Relaxed surfaces of FeNbBa4O8 (Cmmm)

Miller indices refer to the conventional cell with roughly a = 13.4 Å, b = 5.8 Å, c = 5.8 Å. A slab's termination, or an adsorbate's site, needn't be the most stable one. Unless it was free, the lattice is the bulk crystal's, which may come from another functional.

A (100) slab (16 Ba, 4 Fe, 4 Nb and 32 O atoms), relaxed in r2SCAN:
56
Lattice="5.7622 0 0 0 11.517 0 0 0 26.5155" pbc="T T F"
O 2.881 0 7.942
O 0 2.879 7.923
O 2.881 5.758 7.942
O 0 8.638 7.923
Ba 0 0 8.007
Ba 2.881 2.879 7.999
Ba 0 5.758 8.007
Ba 2.881 8.638 7.999
Fe 2.881 0 9.908
O 1.409 1.474 9.911
O 4.353 1.474 9.911
Nb 0 2.879 9.906
O 1.409 4.284 9.911
O 4.353 4.284 9.911
Fe 2.881 5.758 9.908
O 1.409 7.233 9.911
O 4.353 7.233 9.911
Nb 0 8.638 9.906
O 1.409 10.043 9.911
O 4.353 10.043 9.911
Ba 0 0 11.888
O 0 2.879 11.945
Ba 2.881 2.879 11.85
Ba 0 5.758 11.888
O 0 8.638 11.945
Ba 2.881 8.638 11.85
O 2.881 0 11.953
O 2.881 5.758 11.953
O 0 0 14.563
Ba 2.881 0 14.627
O 2.881 2.879 14.57
O 0 5.758 14.563
Ba 2.881 5.758 14.627
O 2.881 8.638 14.57
Ba 0 2.879 14.665
Ba 0 8.638 14.665
Fe 0 0 16.607
O 1.472 1.474 16.605
O 4.29 1.474 16.605
Nb 2.881 2.879 16.609
O 1.472 4.284 16.605
O 4.29 4.284 16.605
Fe 0 5.758 16.607
O 1.472 7.233 16.605
O 4.29 7.233 16.605
Nb 2.881 8.638 16.609
O 1.472 10.043 16.605
O 4.29 10.043 16.605
Ba 2.881 0 18.508
Ba 0 2.879 18.517
Ba 2.881 5.758 18.508
Ba 0 8.638 18.517
O 0 0 18.574
O 2.881 2.879 18.593
O 0 5.758 18.574
O 2.881 8.638 18.593
